Relaxed structures: Fm-3m LaS(100) on Pm-3n Nb3Ge(100)

8 cells of LaS(100) on 5 of Nb3Ge(100), with [010] along [012]; the film is strained by −2.1% and −2.1% in the plane and +0.9% along its normal. The learned potential PET-MAD placed the film on the substrate, for up to three pairs of terminations. DFT then relaxed up to 6 Å on each side of the interface, with the rest of the substrate held and the rest of the film rigid, and the same atoms of each slab alone.

The interface (25 Ge, 32 La, 75 Nb and 32 S atoms), relaxed in r2SCAN+rVV10:
164
Lattice="5.1336 10.2672 0 -10.2672 5.1336 0 0 0 35.84" pbc="T T F"
Ge -2.564 2.573 6.665
Nb -9.032 5.131 6.677
Nb -6.364 5.136 6.68
Nb -3.899 5.131 6.677
Nb -1.23 5.136 6.68
Nb 1.235 5.131 6.677
Ge -7.698 7.707 6.665
Ge -2.564 7.707 6.665
Ge 2.569 7.707 6.665
Nb -6.364 10.27 6.68
Nb -3.899 10.265 6.677
Nb -1.23 10.27 6.68
Nb 1.235 10.265 6.677
Nb 3.904 10.269 6.68
Ge -2.564 12.84 6.665
Nb -5.131 2.568 7.658
Nb 0.003 2.568 7.658
Nb -5.131 7.701 7.658
Nb 0.003 7.701 7.658
Nb -5.131 12.835 7.658
Nb -7.7 3.854 9.097
Nb -2.566 3.854 9.097
Nb -7.7 6.415 9.095
Nb -2.566 6.415 9.095
Nb 2.567 6.415 9.095
Nb -7.7 8.987 9.097
Nb -2.566 8.987 9.097
Nb 2.567 8.987 9.097
Nb -2.566 11.548 9.095
Nb 2.567 11.548 9.095
Ge -5.133 5.132 9.162
Ge 0 5.132 9.162
Ge -5.133 10.265 9.162
Ge 0 10.265 9.162
Ge 5.134 10.265 9.162
Nb -0.001 2.565 10.347
Nb -5.134 7.699 10.347
Nb -0.001 7.699 10.347
Nb -5.134 12.832 10.347
Nb -0.001 12.832 10.347
Ge -2.567 2.567 11.652
Nb -8.984 5.134 11.652
Nb -6.417 5.134 11.652
Nb -3.85 5.134 11.652
Nb -1.283 5.134 11.652
Nb 1.283 5.134 11.652
Ge -7.7 7.7 11.652
Ge -2.567 7.7 11.652
Ge 2.567 7.7 11.652
Nb -6.417 10.267 11.652
Nb -3.85 10.267 11.652
Nb -1.283 10.267 11.652
Nb 1.283 10.267 11.652
Nb 3.85 10.267 11.652
Ge -2.567 12.834 11.652
Nb -0.011 2.528 12.935
Nb -5.131 7.712 12.916
Nb -0.002 7.665 12.943
Nb -5.109 12.856 12.916
Nb -0.006 12.831 13.043
Ge -5.122 5.1 14.107
Ge -0.002 5.12 14.149
Ge -5.131 10.284 14.136
Ge -0.022 0.014 14.241
Nb -7.756 6.428 14.172
Nb 2.524 6.429 14.21
Nb -2.524 8.948 14.249
Nb -7.666 8.981 14.193
Nb 2.571 9.001 14.191
Ge 0.005 10.268 14.159
Nb -2.525 11.538 14.153
Nb -2.59 1.306 14.262
Nb -2.591 3.826 14.293
Nb -7.648 3.858 14.295
Nb -2.565 6.402 14.259
Nb -5.074 7.705 15.482
Nb -0.006 7.74 15.518
Nb -5.206 12.864 15.484
Nb 0.032 2.583 15.56
Nb -5.172 2.6 15.971
Nb 1.291 5.123 16.616
Nb -6.152 5.518 16.603
Nb -3.768 10.087 16.588
Nb -6.369 10.345 16.622
Nb 1.198 10.283 16.643
Ge -2.793 12.463 16.568
Nb -1.304 5.115 16.659
Ge -2.498 2.524 16.83
Nb -8.87 5.275 16.814
Ge -2.491 7.646 16.82
Ge 2.486 7.704 16.77
Ge -7.64 7.839 16.782
Nb 3.83 10.198 16.801
Nb -1.134 10.224 17.378
Nb -3.786 5.246 17.51
Nb -5.226 13.008 17.946
Nb -5.02 8.313 18.034
Nb 0.143 2.171 18.115
Nb -6.894 3.746 18.134
Nb 0.03 7.027 18.053
La -4.507 2.407 19.685
La 1.869 9.074 19.886
La -7.421 10.289 19.943
S -0.82 10.21 20.049
La -3.385 11.425 20.024
La -0.972 4.157 20.144
La -6.243 6.341 20.069
La -2.305 7.717 20.079
S -1.85 1.397 20.238
S -3.628 5.13 20.163
La -9.684 4.967 20.25
S -8.746 7.758 20.337
S -4.903 8.938 20.428
S -5.97 12.726 20.361
S 0.415 6.65 20.456
S -7.085 3.621 20.565
S -4.652 2.529 23.077
S -0.881 3.901 23.141
S -6.04 6.398 23.131
S -2.181 7.718 23.118
S 1.741 9.026 23.054
S -7.314 10.275 23.089
La -0.845 10.259 23.121
S -3.431 11.499 23.109
La -2.086 1.297 23.195
S -9.81 5.106 23.198
La -3.467 5.14 23.167
La -8.598 7.71 23.235
La -5.983 12.816 23.239
La -7.25 3.791 23.298
La 0.411 6.469 23.264
La -4.757 8.968 23.263
S -2.145 1.284 26.126
La -4.71 2.566 26.133
La -0.86 3.849 26.133
S -7.279 3.851 26.126
La -9.844 5.133 26.133
S -3.429 5.134 26.126
La -5.994 6.416 26.133
S 0.421 6.418 26.126
S -8.562 7.701 26.126
La -2.143 7.699 26.133
S -4.712 8.984 26.126
La 1.707 8.983 26.133
La -7.277 10.266 26.133
S -0.862 10.268 26.126
La -3.427 11.55 26.133
S -5.996 12.835 26.126
La -2.144 1.282 28.954
La -7.278 3.849 28.954
La -3.428 5.133 28.954
La 0.422 6.416 28.954
La -8.561 7.699 28.954
La -4.711 8.983 28.954
La -0.861 10.266 28.954
La -5.995 12.833 28.954
S -4.71 2.567 29.213
S -0.86 3.85 29.213
S -9.844 5.134 29.213
S -5.994 6.417 29.213
S -2.144 7.701 29.213
S 1.707 8.984 29.213
S -7.277 10.268 29.213
S -3.427 11.551 29.213

The strained slab of Fm-3m LaS(100) alone (32 La and 32 S atoms), relaxed in r2SCAN+rVV10:
64
Lattice="5.1336 10.2672 0 -10.2672 5.1336 0 0 0 22.4" pbc="T T F"
S -2.145 1.292 6.67
S -7.279 3.859 6.669
S -3.429 5.142 6.669
S 0.421 6.425 6.67
S -8.562 7.709 6.67
S -4.712 8.992 6.67
S -0.862 10.275 6.669
S -5.996 12.842 6.67
La -4.712 2.575 6.935
La -0.862 3.859 6.934
La -9.846 5.142 6.934
La -5.996 6.426 6.935
La -2.145 7.709 6.934
La 1.704 8.992 6.935
La -7.279 10.276 6.935
La -3.429 11.559 6.935
La -2.146 1.291 9.721
La -7.279 3.858 9.72
La -3.429 5.141 9.72
La 0.421 6.425 9.72
La -8.562 7.708 9.72
La -4.713 8.992 9.72
La -0.862 10.275 9.72
La -5.996 12.842 9.72
S -4.712 2.574 9.757
S -0.862 3.857 9.756
S -9.846 5.141 9.756
S -5.995 6.424 9.757
S -2.146 7.708 9.756
S 1.705 8.991 9.757
S -7.279 10.275 9.757
S -3.429 11.558 9.756
S -2.146 1.291 12.662
La -4.711 2.572 12.669
S -7.28 3.857 12.662
La -0.861 3.856 12.669
La -9.844 5.139 12.669
S -3.429 5.141 12.662
La -5.994 6.422 12.669
S 0.421 6.424 12.662
S -8.563 7.708 12.662
La -2.144 7.706 12.669
S -4.713 8.991 12.662
La 1.706 8.989 12.669
La -7.278 10.273 12.669
S -0.863 10.274 12.662
La -3.427 11.556 12.669
S -5.996 12.841 12.662
La -2.145 1.289 15.491
La -7.279 3.856 15.491
La -3.428 5.139 15.491
La 0.422 6.423 15.491
La -8.562 7.706 15.491
La -4.712 8.989 15.491
La -0.862 10.273 15.491
La -5.995 12.84 15.491
S -4.711 2.574 15.749
S -0.861 3.857 15.749
S -9.845 5.14 15.749
S -5.994 6.424 15.749
S -2.144 7.707 15.749
S 1.706 8.991 15.749
S -7.278 10.274 15.749
S -3.428 11.557 15.749

The interface (25 Ge, 32 La, 75 Nb and 32 S atoms), relaxed in r2SCAN+rVV10:
164
Lattice="5.1336 10.2672 0 -10.2672 5.1336 0 0 0 38.4" pbc="T T F"
Nb -0.009 2.557 7.639
Nb -5.142 7.691 7.639
Nb -0.009 7.691 7.639
Nb -5.142 12.824 7.639
Nb -0.009 12.824 7.639
Nb -2.57 1.328 8.908
Nb -2.568 3.801 8.898
Ge -5.139 5.129 8.852
Ge -0.005 5.129 8.852
Nb -7.703 6.461 8.908
Nb -2.57 6.461 8.908
Nb 2.564 6.461 8.908
Nb -7.702 8.935 8.898
Nb -2.568 8.935 8.898
Nb 2.565 8.935 8.898
Ge -5.139 10.262 8.852
Ge -0.005 10.262 8.852
Ge 5.128 10.262 8.852
Nb -2.57 11.595 8.908
Nb -2.568 14.069 8.898
Nb -5.129 2.564 10.035
Nb 0.004 2.564 10.035
Nb -5.129 7.698 10.035
Nb 0.004 7.698 10.035
Nb -5.129 12.831 10.035
Nb -8.975 5.132 11.383
Nb -6.423 5.132 11.386
Nb -3.842 5.132 11.383
Nb -1.29 5.132 11.386
Nb 1.292 5.132 11.383
Nb -6.423 10.265 11.386
Nb -3.842 10.265 11.383
Nb -1.29 10.265 11.386
Nb 1.292 10.265 11.383
Nb 3.844 10.265 11.386
Ge -2.564 2.565 11.473
Ge -7.698 7.698 11.473
Ge -2.564 7.698 11.473
Ge 2.57 7.698 11.473
Ge -2.564 12.832 11.473
Nb -5.13 2.566 12.673
Nb 0.003 2.566 12.673
Nb -5.13 7.699 12.673
Nb 0.003 7.699 12.673
Nb -5.13 12.833 12.673
Ge 0 0 13.972
Nb -2.567 1.283 13.972
Nb -7.7 3.85 13.972
Nb -2.567 3.85 13.972
Ge -5.134 5.134 13.972
Ge 0 5.134 13.972
Nb -7.7 6.417 13.972
Nb -2.567 6.417 13.972
Nb 2.567 6.417 13.972
Nb -7.7 8.984 13.972
Nb -2.567 8.984 13.972
Nb 2.567 8.984 13.972
Ge -5.134 10.267 13.972
Ge 0 10.267 13.972
Nb -2.567 11.551 13.972
Nb -5.117 2.563 15.308
Nb 0.009 2.565 15.297
Nb -5.143 7.703 15.297
Nb -0.017 7.705 15.31
Nb -5.132 12.833 15.316
Ge -2.542 2.557 16.524
Nb -8.974 5.135 16.497
Nb -6.404 5.141 16.5
Nb -3.85 5.117 16.504
Nb 1.267 5.126 16.499
Nb -1.287 5.151 16.502
Ge 2.564 7.642 16.476
Ge -7.702 7.701 16.498
Ge -2.593 7.709 16.524
Nb -6.428 10.265 16.499
Nb -3.862 10.259 16.521
Nb -1.273 10.261 16.526
Nb 1.274 10.273 16.519
Nb 3.861 10.273 16.52
Ge -2.566 12.891 16.479
Nb -5.037 2.542 18.011
Nb 0.038 2.574 17.986
Nb -5.179 7.696 17.988
Nb -0.099 7.731 18.014
Nb -5.125 12.832 18.023
Nb 2.552 9.044 18.815
Nb -2.523 11.484 18.821
Ge -5.121 5.102 18.853
Ge -0.023 5.168 18.852
Ge -5.219 10.315 18.888
Ge -5.052 15.355 18.883
Nb -2.528 3.844 19.024
Nb -7.676 6.436 19.035
Nb -2.615 6.424 19.026
Nb -7.737 8.968 19.036
Ge 0.02 10.272 18.998
Nb -7.543 3.807 19.21
Nb 2.401 6.458 19.204
Nb -2.349 1.36 19.286
Nb -2.799 8.905 19.288
La -0.025 3.79 21.535
S -2.586 5.129 21.54
La -5.147 6.471 21.538
S -7.72 7.696 21.499
La -4.274 2.627 21.588
La -0.914 7.634 21.61
S -1.659 1.425 21.83
S -6.777 3.989 21.788
La -9.329 5.215 21.796
S 1.594 6.276 21.788
S -3.524 8.84 21.832
La 2.544 8.978 21.794
La -6.125 10.179 21.803
La -2.62 11.562 21.791
S -5.168 12.836 22.093
S -0.033 10.27 22.162
S -0.032 3.848 24.634
S -5.156 6.417 24.634
S -3.947 2.611 24.68
La -2.594 5.132 24.734
La -7.728 7.699 24.712
S -1.246 7.656 24.688
S 2.535 8.984 24.732
S -2.595 11.552 24.731
La -1.386 1.328 24.774
La -6.513 3.899 24.755
S -9.077 5.174 24.752
La 1.322 6.368 24.755
La -3.806 8.94 24.776
S -6.383 10.226 24.755
La -0.03 10.268 24.909
La -5.164 12.834 24.886
S -1.315 1.285 27.695
La -3.879 2.567 27.702
S -6.448 3.852 27.695
La -0.029 3.85 27.702
La -9.013 5.134 27.702
S -2.598 5.135 27.695
La -5.163 6.417 27.702
S 1.252 6.419 27.695
S -7.732 7.702 27.695
La -1.312 7.7 27.702
S -3.881 8.986 27.695
La 2.538 8.984 27.702
La -6.446 10.267 27.702
S -0.031 10.269 27.695
La -2.596 11.551 27.702
S -5.165 12.836 27.695
La -1.314 1.284 30.523
La -6.447 3.851 30.523
La -2.597 5.134 30.523
La 1.253 6.417 30.523
La -7.731 7.701 30.523
La -3.88 8.984 30.523
La -0.03 10.268 30.523
La -5.164 12.834 30.523
S -3.88 2.568 30.781
S -0.029 3.852 30.781
S -9.013 5.135 30.781
S -5.163 6.418 30.781
S -1.313 7.702 30.781
S 2.537 8.985 30.781
S -6.446 10.269 30.781
S -2.596 11.552 30.781
